Relaxed structures from a DFT study of In at the coincidence interface of Cu(111) with O-terminated α-quartz SiO2(0001)

They can include metastable forms and reference structures, such as a clean host or a free molecule. Learned potentials proposed many of the starting structures, and made any amorphous part.

A periodic cell (Cu86InO36Si15), relaxed in r2SCAN with the first 21 atoms held:
138
Lattice="7.585 4.3792 0 -7.585 4.3792 0 0.9284 1.6236 25.1475" pbc="T T T"
Si -5.202 5.273 21.644
Si -0.145 5.273 21.644
Si 4.911 5.273 21.644
O -0.626 3.957 22.442
O 4.431 3.957 22.442
O 1.903 8.336 22.442
O -5.014 6.44 22.781
O 0.042 6.44 22.781
O 5.099 6.44 22.781
Cu -2.304 3.803 23.806
Cu 2.752 3.803 23.806
Cu 0.224 8.182 23.806
Cu 0.218 3.717 24.172
Cu -6.228 5.935 24.248
Cu -3.625 5.899 24.156
Cu -1.172 5.935 24.248
Cu 1.432 5.899 24.156
Cu 3.885 5.936 24.248
Cu 6.489 5.899 24.156
Cu -2.31 8.096 24.172
Cu 2.747 8.097 24.172
Cu -2.042 1.403 1.006
Cu 0.515 1.422 1.018
Cu -3.315 3.562 0.985
Cu 1.741 3.565 0.988
Cu -4.57 5.782 1.006
Cu -2.014 5.801 1.018
Cu 0.486 5.782 1.006
Cu 3.044 5.802 1.017
Cu -0.787 7.943 0.987
Cu -5.824 3.576 1.071
Cu -0.766 3.576 1.07
Cu 4.29 3.575 1.069
Cu -2.041 2.861 3.079
Cu 0.506 2.861 3.104
Cu 3.017 2.861 3.082
Cu -3.294 5.045 3.066
Cu 1.763 5.049 3.068
Cu 6.82 5.048 3.068
Cu -5.82 5.055 3.082
Cu -0.765 5.054 3.081
Cu 4.292 5.055 3.078
Cu -2.022 7.241 3.102
Cu 0.487 7.24 3.083
Cu 3.033 7.241 3.101
Cu -0.769 2.133 5.137
Cu -2.029 4.321 5.137
Cu 0.506 4.33 5.15
Cu 3.028 4.327 5.137
Cu 5.558 4.329 5.147
Cu -3.296 6.505 5.131
Cu 1.761 6.514 5.139
Cu 0.499 8.705 5.136
Cu 1.772 2.134 5.156
Cu -4.555 4.327 5.152
Cu -0.759 6.51 5.155
Cu 4.297 6.512 5.152
Cu 0.505 1.408 7.189
Cu -3.281 3.597 7.221
Cu -0.752 3.598 7.188
Cu 1.783 3.6 7.224
Cu 4.294 3.576 7.173
Cu -4.547 5.782 7.235
Cu -2.024 5.772 7.19
Cu 0.514 5.791 7.234
Cu 3.031 5.785 7.194
Cu 5.567 5.789 7.227
Cu -0.753 7.975 7.214
Cu 1.76 7.977 7.196
Cu 0.504 2.866 9.235
Cu -5.85 5.048 9.249
Cu 4.277 5.006 9.206
Cu -0.776 5.05 9.245
Cu -2.036 7.219 9.213
Cu 3.011 7.25 9.231
Cu -1.986 2.893 9.289
Cu 3.056 2.866 9.319
Cu -3.274 5.068 9.319
Cu 1.795 5.078 9.316
Cu 6.846 5.075 9.297
Cu 0.52 7.262 9.321
Cu 1.751 2.095 11.223
Cu 5.559 4.24 11.186
Cu 0.459 4.347 11.205
Cu -4.628 4.359 11.227
Cu -0.79 6.483 11.217
Cu -2.017 4.372 11.44
In 4.31 6.431 11.439
Cu 0.47 8.7 11.437
Cu -0.685 2.166 11.454
Cu 2.946 4.234 11.463
Cu -3.31 6.507 11.467
Cu 1.666 6.524 11.501
Cu 1.04 3.263 13.309
Cu -1.437 7.634 13.324
O -2.557 4.174 13.442
O 0.098 8.594 13.431
O -0.531 2.368 13.531
O 2.611 4.159 13.469
O -3.004 6.731 13.512
Cu 3.379 7.761 13.476
O 1.911 6.685 13.592
Si -2.665 5.446 14.432
Si 7.441 5.46 14.432
Si 2.369 5.405 14.469
O 1.226 1.428 15.236
O -1.266 5.745 15.201
O 3.756 5.794 15.225
O -3.832 5.103 15.511
O 6.28 5.064 15.493
O 1.25 4.995 15.565
Si -5.228 5.339 16.293
Si -0.157 5.297 16.294
Si 4.891 5.317 16.278
O -0.629 3.925 16.986
O 4.439 3.923 16.951
O 1.916 8.317 16.957
O -5.045 6.499 17.39
O 0.02 6.499 17.352
O 5.074 6.48 17.375
Si -1.578 3.214 18.087
Si 3.498 3.228 18.075
Si 0.964 7.605 18.062
O -2.531 4.335 18.742
O 2.555 4.352 18.737
O 0.015 8.725 18.726
O -0.63 2.502 19.177
O -3.136 6.888 19.158
O 1.909 6.888 19.153
Si -2.666 5.506 19.856
Si 2.393 5.513 19.856
Si 7.445 5.499 19.858
O -6.29 5.753 20.543
O -1.228 5.753 20.538
O 3.826 5.768 20.546
O -3.768 5.034 20.929
O 1.289 5.032 20.924
O 6.343 5.014 20.927

A periodic cell (Cu86InO36Si15), relaxed in r2SCAN with the first 21 atoms held:
138
Lattice="7.585 4.3792 0 -7.585 4.3792 0 0.9284 1.6236 25.1475" pbc="T T T"
Si -5.202 5.273 21.644
Si -0.145 5.273 21.644
Si 4.911 5.273 21.644
O -0.626 3.957 22.442
O 4.431 3.957 22.442
O 1.903 8.336 22.442
O -5.014 6.44 22.781
O 0.042 6.44 22.781
O 5.099 6.44 22.781
Cu -2.304 3.803 23.806
Cu 2.752 3.803 23.806
Cu 0.224 8.182 23.806
Cu 0.218 3.717 24.172
Cu -6.228 5.935 24.248
Cu -3.625 5.899 24.156
Cu -1.172 5.935 24.248
Cu 1.432 5.899 24.156
Cu 3.885 5.936 24.248
Cu 6.489 5.899 24.156
Cu -2.31 8.096 24.172
Cu 2.747 8.097 24.172
Cu -2.053 1.405 1.005
Cu 0.506 1.423 1.014
Cu -3.324 3.564 0.984
Cu 1.734 3.563 0.984
Cu -4.579 5.784 1.001
Cu -2.021 5.802 1.02
Cu 0.478 5.781 1.006
Cu 3.033 5.799 1.021
Cu -0.793 7.943 0.985
Cu -5.831 3.575 1.067
Cu -0.776 3.577 1.072
Cu 4.284 3.577 1.072
Cu -2.066 2.866 3.081
Cu 0.487 2.862 3.097
Cu 3.001 2.862 3.078
Cu 1.745 5.041 3.068
Cu -5.838 5.057 3.069
Cu -3.311 5.052 3.065
Cu -0.781 5.056 3.087
Cu 4.275 5.057 3.087
Cu 6.8 5.051 3.062
Cu -2.033 7.246 3.104
Cu 0.471 7.239 3.076
Cu 3.015 7.241 3.097
Cu -0.81 2.144 5.122
Cu 1.745 2.135 5.141
Cu -4.58 4.331 5.136
Cu -2.06 4.333 5.146
Cu 3.006 4.318 5.146
Cu -3.305 6.523 5.13
Cu 1.735 6.494 5.122
Cu 0.473 8.705 5.121
Cu 0.475 4.319 5.157
Cu 5.539 4.337 5.158
Cu -0.776 6.515 5.164
Cu 4.262 6.518 5.162
Cu 0.428 1.431 7.137
Cu 1.735 7.923 7.14
Cu -3.32 3.607 7.237
Cu -0.81 3.603 7.205
Cu 1.747 3.589 7.236
Cu 4.278 3.604 7.211
Cu -4.535 5.813 7.179
Cu -2.042 5.791 7.211
Cu 0.479 5.764 7.237
Cu 2.999 5.766 7.204
Cu 5.515 5.801 7.235
Cu -0.778 7.982 7.233
Cu -2.048 2.888 9.34
Cu 0.419 2.919 9.27
In -5.886 5.038 9.28
Cu -0.817 5.043 9.284
Cu 4.236 5.049 9.284
Cu 1.755 5.061 9.334
Cu 6.716 5.083 9.327
Cu -2.068 7.244 9.263
Cu 0.452 7.173 9.334
Cu 3.015 7.181 9.271
Cu 3.051 2.927 9.36
Cu -3.245 5.079 9.359
Cu 1.733 2.166 11.332
Cu -4.561 4.327 11.334
Cu 5.48 4.332 11.257
Cu 0.44 4.361 11.26
Cu -0.826 6.483 11.261
Cu 4.268 6.483 11.262
Cu -0.792 2.142 11.476
Cu -2.059 4.308 11.482
Cu 2.979 4.335 11.476
Cu -3.326 6.531 11.498
Cu 1.732 6.534 11.479
Cu 0.417 8.671 11.527
Cu 1.029 3.26 13.376
Cu -1.488 7.615 13.352
Cu 3.635 7.596 13.38
O -0.505 2.292 13.514
O -2.4 4.15 13.485
O 2.604 4.154 13.469
O -3.048 6.688 13.527
O 2.052 6.703 13.513
O 0.09 8.504 13.498
Si 2.402 5.426 14.442
Si -2.652 5.421 14.451
Si 7.461 5.41 14.453
O 1.254 1.406 15.228
O -1.286 5.808 15.242
O 3.783 5.782 15.225
O -3.811 5.043 15.52
O 1.238 5.075 15.513
O 6.306 5.061 15.534
Si -5.202 5.317 16.291
Si -0.152 5.33 16.294
Si 4.909 5.323 16.295
O -0.605 3.937 16.965
O 4.454 3.937 16.977
O 1.924 8.312 16.974
O -5.019 6.497 17.369
O 0.033 6.497 17.385
O 5.082 6.506 17.372
Si -1.558 3.236 18.075
Si 3.498 3.232 18.079
Si 0.972 7.612 18.083
O -2.509 4.361 18.728
O 2.541 4.355 18.728
O 0.018 8.737 18.732
O -0.617 2.519 19.168
O -3.148 6.899 19.177
O 1.914 6.899 19.177
Si -2.666 5.513 19.859
Si 2.39 5.511 19.858
Si 7.447 5.515 19.858
O -6.287 5.764 20.544
O -1.231 5.762 20.545
O 3.826 5.758 20.543
O -3.77 5.024 20.923
O 1.287 5.025 20.924
O 6.344 5.03 20.924

A slab (Cu86InO36Si15), relaxed in r2SCAN with the first 21 atoms held:
138
Lattice="7.585 4.3792 0 -7.585 4.3792 0 0 0 38.24" pbc="T T F"
Si -5.202 5.273 15.037
Si -0.145 5.273 15.037
Si 4.911 5.273 15.037
O -5.682 3.957 15.834
O -0.626 3.957 15.834
O 4.431 3.957 15.834
O -2.486 2.061 16.173
O 2.571 2.061 16.173
O 0.042 6.44 16.173
Cu -2.304 3.803 17.198
Cu 2.752 3.803 17.198
Cu 0.224 8.182 17.198
Cu -1.096 1.52 17.548
Cu -3.625 5.899 17.548
Cu 1.432 5.899 17.548
Cu 1.357 1.556 17.64
Cu -4.838 3.718 17.564
Cu 0.218 3.717 17.564
Cu 5.275 3.717 17.564
Cu -1.172 5.935 17.64
Cu 3.885 5.936 17.64
O -0.529 1.846 6.508
O -3.057 6.228 6.51
O 1.998 6.226 6.509
O -0.759 3.025 7.585
O 4.301 3.025 7.589
O 1.768 7.404 7.587
Si -0.22 1.569 8.072
Si -2.748 5.946 8.073
Si 2.308 5.948 8.073
O 1.272 1.402 8.602
O -1.256 5.776 8.603
O 3.801 5.782 8.602
O -3.753 5.069 8.979
O 1.305 5.069 8.98
O 6.361 5.071 8.979
Si -5.202 5.305 9.668
Si -0.144 5.303 9.669
Si 4.912 5.305 9.668
O -5.662 3.916 10.358
O -0.602 3.914 10.36
O 4.452 3.916 10.358
O -2.517 2.097 10.779
O 2.54 2.096 10.778
O 0.01 6.476 10.778
Si -1.57 3.215 11.457
Si 3.487 3.216 11.456
Si 0.958 7.594 11.456
O -2.508 4.342 12.131
O 2.548 4.341 12.131
O 0.019 8.72 12.132
O -0.626 2.505 12.563
O -3.152 6.886 12.56
O 1.903 6.884 12.56
Si -0.14 1.125 13.245
Si -2.668 5.505 13.244
Si 2.388 5.505 13.244
O 1.289 1.38 13.949
O -1.238 5.76 13.949
O 3.818 5.76 13.949
O -3.767 5.027 14.327
O 1.291 5.026 14.328
O 6.346 5.025 14.328
Cu 0.137 0.806 19.529
Cu -2.391 5.186 19.53
Cu 2.665 5.186 19.528
Cu -3.621 3.042 19.564
Cu -1.119 3.024 19.552
Cu 1.436 3.042 19.564
Cu 3.939 3.023 19.552
Cu -4.9 5.198 19.617
Cu 0.158 5.197 19.616
Cu 5.213 5.197 19.615
Cu -1.091 7.422 19.565
Cu 1.412 7.403 19.552
Cu -2.377 2.294 21.628
Cu 0.152 2.287 21.619
Cu 2.681 2.296 21.63
Cu -6.181 4.478 21.631
Cu -3.633 4.48 21.649
Cu -1.122 4.48 21.631
Cu 1.426 4.48 21.649
Cu 3.933 4.479 21.63
Cu -2.375 6.666 21.619
Cu 0.154 6.674 21.628
Cu 2.681 6.666 21.62
Cu 6.481 4.483 21.651
Cu -1.112 1.568 23.7
Cu 1.419 1.561 23.693
Cu -4.903 3.75 23.69
Cu -2.369 3.748 23.708
Cu 2.686 3.748 23.712
Cu 0.155 3.751 23.69
Cu 5.209 3.75 23.69
Cu -3.635 5.943 23.696
Cu -1.105 5.943 23.696
Cu 1.42 5.942 23.699
Cu 3.949 5.938 23.696
Cu 0.156 8.127 23.709
Cu 0.151 0.836 25.759
Cu -3.635 3.018 25.758
Cu -1.102 3.023 25.773
Cu 1.418 3.017 25.765
Cu 3.952 3.017 25.77
Cu -4.9 5.212 25.754
Cu -2.365 5.215 25.759
Cu 0.158 5.21 25.768
Cu 2.686 5.21 25.767
Cu 5.212 5.209 25.768
Cu -1.113 7.402 25.769
Cu 1.421 7.397 25.764
Cu -2.36 2.294 27.834
Cu 0.16 2.291 27.838
Cu 2.689 2.294 27.839
Cu -6.163 4.489 27.803
Cu -3.626 4.487 27.801
Cu -1.101 4.487 27.832
Cu 1.428 4.476 27.824
Cu 3.954 4.474 27.826
Cu 6.482 4.485 27.834
Cu -2.363 6.669 27.837
Cu 0.155 6.674 27.834
Cu 2.692 6.673 27.825
Cu -4.894 3.766 29.819
Cu -1.085 1.553 29.908
Cu 1.42 1.599 29.888
Cu -2.341 3.743 29.891
Cu 0.158 3.751 29.877
Cu 2.69 3.776 29.915
Cu 5.222 3.75 29.88
Cu -1.119 5.932 29.909
Cu 1.395 5.918 29.87
Cu 3.988 5.913 29.869
Cu -3.627 5.978 29.886
Cu 0.138 8.123 29.895
Cu -6.104 4.497 31.778
Cu -3.67 4.499 31.779
In 2.705 6.497 32.129

A slab (Cu86InO36Si15), relaxed in r2SCAN with the first 21 atoms held:
138
Lattice="7.585 4.3792 0 -7.585 4.3792 0 0 0 38.24" pbc="T T F"
Si -5.202 5.273 15.037
Si -0.145 5.273 15.037
Si 4.911 5.273 15.037
O -5.682 3.957 15.834
O -0.626 3.957 15.834
O 4.431 3.957 15.834
O -2.486 2.061 16.173
O 2.571 2.061 16.173
O 0.042 6.44 16.173
Cu -2.304 3.803 17.198
Cu 2.752 3.803 17.198
Cu 0.224 8.182 17.198
Cu -1.096 1.52 17.548
Cu -3.625 5.899 17.548
Cu 1.432 5.899 17.548
Cu 1.357 1.556 17.64
Cu -4.838 3.718 17.564
Cu 0.218 3.717 17.564
Cu 5.275 3.717 17.564
Cu -1.172 5.935 17.64
Cu 3.885 5.936 17.64
O -0.529 1.846 6.505
O -3.057 6.229 6.506
O 2 6.226 6.506
O -0.757 3.024 7.582
O 4.298 3.026 7.585
O 1.77 7.404 7.583
Si -0.22 1.567 8.069
Si -2.749 5.948 8.07
Si 2.308 5.947 8.07
O 1.272 1.4 8.599
O -1.256 5.782 8.601
O 3.8 5.78 8.6
O -3.753 5.07 8.976
O 1.303 5.069 8.976
O 6.36 5.07 8.977
Si -5.202 5.305 9.665
Si -0.145 5.305 9.665
Si 4.911 5.305 9.666
O -5.66 3.916 10.358
O -0.605 3.916 10.356
O 4.453 3.916 10.358
O -2.517 2.097 10.776
O 2.54 2.098 10.775
O 0.013 6.475 10.776
Si -1.569 3.215 11.455
Si 3.487 3.215 11.455
Si 0.959 7.594 11.455
O -2.508 4.34 12.132
O 2.549 4.34 12.131
O 0.02 8.719 12.131
O -0.624 2.505 12.558
O -3.153 6.884 12.559
O 1.904 6.884 12.56
Si -0.14 1.125 13.243
Si -2.668 5.504 13.244
Si 2.389 5.504 13.243
O 1.289 1.38 13.95
O -1.239 5.76 13.949
O 3.818 5.76 13.949
O -3.767 5.026 14.328
O 1.29 5.026 14.328
O 6.346 5.026 14.327
Cu 0.136 0.811 19.53
Cu -1.121 3.028 19.548
Cu 3.937 3.028 19.549
Cu -2.392 5.189 19.53
Cu 2.664 5.189 19.531
Cu 1.409 7.406 19.549
Cu -3.619 3.046 19.561
Cu 1.435 3.045 19.563
Cu -4.9 5.201 19.616
Cu 0.156 5.2 19.615
Cu 5.212 5.201 19.613
Cu -1.093 7.425 19.563
Cu -2.379 2.3 21.627
Cu 0.148 2.294 21.616
Cu 2.679 2.301 21.628
Cu -6.183 4.484 21.626
Cu -3.634 4.486 21.646
Cu -1.125 4.485 21.629
Cu 1.421 4.485 21.649
Cu 3.932 4.485 21.629
Cu 6.475 4.489 21.646
Cu -2.379 6.672 21.617
Cu 0.149 6.678 21.626
Cu 2.679 6.672 21.615
Cu -1.118 1.575 23.697
Cu 1.414 1.57 23.687
Cu -4.908 3.759 23.683
Cu -2.375 3.757 23.703
Cu 0.148 3.757 23.692
Cu 2.683 3.755 23.707
Cu 5.205 3.758 23.692
Cu -1.113 5.947 23.696
Cu 3.944 5.948 23.694
Cu -3.641 5.951 23.695
Cu 1.416 5.95 23.691
Cu 0.149 8.135 23.697
Cu 0.145 0.843 25.748
Cu 1.41 7.41 25.747
Cu -3.645 3.032 25.753
Cu -1.116 3.031 25.769
Cu 1.413 3.028 25.76
Cu 3.944 3.025 25.77
Cu -4.908 5.221 25.753
Cu -2.38 5.22 25.765
Cu 0.153 5.22 25.761
Cu 2.677 5.22 25.759
Cu 5.204 5.218 25.764
Cu -1.117 7.408 25.764
Cu -2.379 2.298 27.826
Cu 0.153 2.302 27.816
Cu 2.68 2.303 27.829
Cu -6.177 4.495 27.799
Cu -3.641 4.493 27.821
Cu -1.106 4.494 27.816
Cu 1.417 4.489 27.831
Cu 3.942 4.488 27.816
Cu 6.477 4.493 27.827
Cu -2.375 6.681 27.834
Cu 0.158 6.685 27.824
Cu 2.674 6.688 27.805
Cu -4.895 3.791 29.842
Cu -1.066 1.556 29.896
Cu 1.422 1.608 29.867
Cu -2.358 3.773 29.866
Cu 0.14 3.762 29.884
Cu 2.675 3.768 29.892
Cu 5.201 3.762 29.879
Cu -1.126 5.948 29.868
Cu 1.386 5.933 29.881
Cu 3.924 5.92 29.855
Cu -3.642 5.964 29.884
Cu 0.125 8.119 29.88
Cu -6.178 4.482 31.734
Cu 2.637 6.763 31.774
In -2.334 2.147 32.119

A slab (Cu86InO36Si15), relaxed in r2SCAN with the first 21 atoms held:
138
Lattice="7.585 4.3792 0 -7.585 4.3792 0 0 0 38.24" pbc="T T F"
Si -5.202 5.273 15.037
Si -0.145 5.273 15.037
Si 4.911 5.273 15.037
O -5.682 3.957 15.834
O -0.626 3.957 15.834
O 4.431 3.957 15.834
O -2.486 2.061 16.173
O 2.571 2.061 16.173
O 0.042 6.44 16.173
Cu -2.304 3.803 17.198
Cu 2.752 3.803 17.198
Cu 0.224 8.182 17.198
Cu -1.096 1.52 17.548
Cu -3.625 5.899 17.548
Cu 1.432 5.899 17.548
Cu 1.357 1.556 17.64
Cu -4.838 3.718 17.564
Cu 0.218 3.717 17.564
Cu 5.275 3.717 17.564
Cu -1.172 5.935 17.64
Cu 3.885 5.936 17.64
O -0.527 1.847 6.501
O -3.057 6.225 6.501
O 2.001 6.226 6.502
O -0.758 3.024 7.579
O 4.3 3.024 7.578
O 1.771 7.403 7.579
Si -0.22 1.567 8.065
Si -2.749 5.947 8.066
Si 2.308 5.947 8.066
O 1.272 1.4 8.597
O -1.256 5.779 8.595
O 3.8 5.78 8.597
O -3.753 5.07 8.973
O 1.303 5.07 8.972
O 6.36 5.069 8.971
Si -5.202 5.305 9.662
Si -0.145 5.305 9.662
Si 4.912 5.305 9.662
O -5.66 3.917 10.356
O -0.604 3.918 10.355
O 4.453 3.917 10.355
O -2.515 2.097 10.772
O 2.54 2.098 10.771
O 0.012 6.478 10.77
Si -1.568 3.214 11.453
Si 3.489 3.214 11.453
Si 0.96 7.593 11.453
O -2.507 4.337 12.133
O 2.551 4.337 12.133
O 0.022 8.717 12.132
O -0.622 2.503 12.554
O -3.151 6.881 12.554
O 1.905 6.881 12.555
Si -0.139 1.124 13.242
Si -2.667 5.503 13.243
Si 2.389 5.503 13.243
O -1.239 5.76 13.95
O 1.289 1.38 13.95
O 3.817 5.76 13.95
O -3.767 5.027 14.327
O 1.29 5.026 14.327
O 6.345 5.027 14.325
Cu 0.136 0.811 19.529
Cu 3.937 3.029 19.55
Cu -2.391 5.19 19.533
Cu 2.664 5.19 19.53
Cu 1.409 7.407 19.55
Cu -3.622 3.046 19.564
Cu -1.12 3.03 19.551
Cu 1.436 3.046 19.562
Cu -4.9 5.201 19.614
Cu 0.156 5.2 19.617
Cu 5.212 5.201 19.615
Cu -1.092 7.427 19.563
Cu -2.379 2.302 21.628
Cu 0.149 2.296 21.618
Cu 2.681 2.302 21.625
Cu -6.182 4.486 21.623
Cu -3.634 4.489 21.648
Cu -1.124 4.486 21.636
Cu 3.931 4.486 21.633
Cu 6.478 4.491 21.649
Cu -2.376 6.675 21.618
Cu 0.15 6.68 21.626
Cu 2.677 6.671 21.618
Cu 1.422 4.485 21.651
Cu -1.117 1.58 23.702
Cu 1.419 1.572 23.683
Cu -4.907 3.759 23.679
Cu -2.375 3.76 23.711
Cu 0.148 3.759 23.698
Cu 2.684 3.754 23.708
Cu 5.209 3.764 23.691
Cu 1.413 5.948 23.698
Cu -3.635 5.957 23.696
Cu -1.108 5.952 23.701
Cu 3.943 5.95 23.698
Cu 0.156 8.137 23.696
Cu 0.148 0.848 25.742
Cu -4.903 5.222 25.74
Cu 1.415 7.408 25.748
Cu -3.647 3.034 25.756
Cu -1.121 3.038 25.787
Cu 1.413 3.025 25.759
Cu 3.952 3.034 25.773
Cu -2.372 5.225 25.772
Cu 0.147 5.214 25.78
Cu 2.674 5.213 25.764
Cu 5.201 5.226 25.774
Cu -1.111 7.42 25.758
Cu 0.141 2.308 27.825
Cu 2.693 2.299 27.807
Cu -6.166 4.499 27.785
Cu -3.632 4.498 27.819
Cu 1.411 4.472 27.836
Cu 3.945 4.495 27.84
Cu 6.475 4.514 27.818
Cu -2.349 6.688 27.833
Cu 0.158 6.685 27.814
Cu 2.683 6.672 27.799
Cu -2.392 2.327 27.855
Cu -1.125 4.495 27.878
Cu 1.443 1.619 29.831
Cu -4.91 3.709 29.797
Cu 0.11 8.147 29.835
Cu -1.134 1.588 29.902
Cu 0.171 3.753 29.926
Cu 2.693 3.758 29.891
Cu 5.215 3.789 29.886
Cu 1.416 5.906 29.863
Cu 3.918 5.919 29.904
Cu -3.601 6.018 29.861
Cu -1.067 5.987 29.923
In -2.392 3.792 30.702
Cu 0.268 0.854 31.75
Cu -4.855 5.105 31.713
Cu 1.38 7.446 31.727

A slab (Cu87InO36Si15), relaxed in r2SCAN with the first 21 atoms held:
139
Lattice="7.585 4.3792 0 -7.585 4.3792 0 0 0 38.24" pbc="T T F"
Si -5.202 5.273 15.037
Si -0.145 5.273 15.037
Si 4.911 5.273 15.037
O -5.682 3.957 15.834
O -0.626 3.957 15.834
O 4.431 3.957 15.834
O -2.486 2.061 16.173
O 2.571 2.061 16.173
O 0.042 6.44 16.173
Cu -2.304 3.803 17.198
Cu 2.752 3.803 17.198
Cu 0.224 8.182 17.198
Cu -1.096 1.52 17.548
Cu -3.625 5.899 17.548
Cu 1.432 5.899 17.548
Cu 1.357 1.556 17.64
Cu -4.838 3.718 17.564
Cu 0.218 3.717 17.564
Cu 5.275 3.717 17.564
Cu -1.172 5.935 17.64
Cu 3.885 5.936 17.64
O -0.529 1.843 6.513
O -3.055 6.22 6.512
O 2 6.219 6.512
O -0.758 3.021 7.59
O 4.301 3.019 7.588
O 1.771 7.399 7.588
Si -0.219 1.564 8.076
Si -2.747 5.943 8.076
Si 2.31 5.943 8.076
O 1.274 1.398 8.605
O -1.254 5.777 8.607
O 3.803 5.777 8.605
O -3.751 5.066 8.984
O 1.307 5.066 8.984
O 6.363 5.066 8.984
Si -5.2 5.302 9.671
Si -0.143 5.301 9.672
Si 4.913 5.301 9.671
O -5.661 3.913 10.361
O -0.602 3.911 10.361
O 4.453 3.912 10.361
O -2.517 2.094 10.781
O 2.54 2.094 10.781
O 0.012 6.472 10.782
Si -1.57 3.213 11.458
Si 3.486 3.213 11.458
Si 0.958 7.593 11.458
O -2.509 4.34 12.131
O 2.548 4.34 12.132
O 0.019 8.719 12.132
O -0.626 2.504 12.563
O -3.154 6.884 12.563
O 1.904 6.885 12.563
Si -0.14 1.124 13.245
Si -2.668 5.504 13.244
Si 2.389 5.504 13.244
O 1.29 1.38 13.949
O -1.238 5.759 13.949
O 3.818 5.759 13.949
O -3.767 5.025 14.328
O 1.29 5.025 14.328
O 6.346 5.024 14.329
Cu 0.137 0.81 19.528
Cu -1.12 3.029 19.548
Cu 3.938 3.028 19.549
Cu -2.392 5.19 19.532
Cu 2.665 5.19 19.531
Cu -3.619 3.046 19.562
Cu 1.435 3.045 19.564
Cu -4.9 5.202 19.615
Cu 0.157 5.2 19.615
Cu 5.212 5.201 19.613
Cu -1.092 7.426 19.564
Cu 1.409 7.407 19.55
Cu -2.377 2.301 21.628
Cu 0.148 2.295 21.615
Cu 2.681 2.302 21.628
Cu -6.181 4.487 21.627
Cu -3.634 4.487 21.646
Cu -1.123 4.486 21.63
Cu 1.423 4.487 21.649
Cu 3.933 4.485 21.631
Cu 6.478 4.491 21.646
Cu -2.377 6.674 21.618
Cu 0.151 6.68 21.627
Cu 2.681 6.674 21.615
Cu -1.114 1.577 23.699
Cu 1.415 1.575 23.687
Cu -4.907 3.761 23.686
Cu -2.372 3.76 23.702
Cu 0.151 3.759 23.692
Cu 2.684 3.757 23.708
Cu 5.209 3.76 23.692
Cu 3.946 5.949 23.692
Cu -3.639 5.952 23.692
Cu -1.109 5.95 23.698
Cu 1.42 5.954 23.693
Cu 0.152 8.139 23.698
Cu -3.641 3.032 25.749
Cu -4.908 5.228 25.749
Cu 0.146 0.848 25.753
Cu -1.112 3.036 25.769
Cu 1.415 3.031 25.766
Cu 3.948 3.027 25.765
Cu -2.374 5.225 25.762
Cu 0.159 5.224 25.76
Cu 2.681 5.221 25.762
Cu 5.206 5.222 25.766
Cu -1.111 7.414 25.766
Cu 1.412 7.413 25.753
Cu -2.372 2.308 27.834
Cu 0.153 2.31 27.828
Cu 2.686 2.309 27.835
Cu -6.178 4.506 27.798
Cu -3.64 4.501 27.802
Cu -1.098 4.506 27.813
Cu 1.423 4.493 27.834
Cu 3.948 4.485 27.817
Cu 6.476 4.499 27.828
Cu -2.367 6.688 27.836
Cu 0.158 6.685 27.835
Cu 2.682 6.689 27.805
Cu -4.925 3.785 29.807
Cu -1.063 1.553 29.906
Cu 1.423 1.619 29.88
Cu -2.338 3.801 29.854
Cu 0.15 3.771 29.888
Cu 2.678 3.78 29.904
Cu 5.209 3.773 29.89
Cu 1.395 5.935 29.891
Cu 3.938 5.913 29.857
Cu -3.63 5.995 29.891
Cu -1.121 5.96 29.903
Cu 0.126 8.126 29.884
Cu -6.154 4.504 31.765
Cu -3.702 4.491 31.795
Cu 2.662 6.762 31.793
In -2.25 2.247 32.131
